Relaxed crystal structures

BaNi2Si2 (Cmcm), relaxed in PBE:
{"group": "Cmcm", "cell": {"a": 6.508, "b": 5.37, "c": 11.424}, "sites": [["Ba", "4c", 0, 0.2043, 0.25], ["Ni", "8e", 0.2042, 0, 0], ["Si", "8f", 0, 0.3113, 0.5667]]}

FeNiSi2 (P21), relaxed in PBE:
{"group": "P2_1", "cell": {"a": 4.454, "b": 4.476, "c": 4.461, "beta": 90.58}, "sites": [["Fe", "2a", 0.1482, 0.14, 0.8833], ["Ni", "2a", 0.6418, 0.35, 0.6007], ["Si", "2a", 0.8485, 0.832, 0.6022], ["Si", "2a", 0.3422, 0.649, 0.9156]]}

CrNi3Si4 (R3), relaxed in PBE:
{"group": "R3", "cell": {"a": 6.406, "c": 7.842}, "sites": [["Cr", "3a", 0, 0, 0.143], ["Ni", "9b", 0.3576, 0.438, 0.2889], ["Si", "3a", 0, 0, 0.8485], ["Si", "9b", 0.9525, 0.2233, 0.3809]]}

FeNiSi2 (R3), relaxed in PBE:
{"group": "R3", "cell": {"a": 6.301, "c": 15.546}, "sites": [["Fe", "3a", 0, 0, 0.072], ["Ni", "3a", 0, 0, 0.5631], ["Ni", "9b", 0.6319, 0.5612, 0.139], ["Fe", "9b", 0.6499, 0.5766, 0.6397], ["Si", "3a", 0, 0, 0.4144], ["Si", "3a", 0, 0, 0.9216], ["Si", "9b", 0.0364, 0.7784, 0.1904], ["Si", "9b", 0.0467, 0.7649, 0.6883]]}
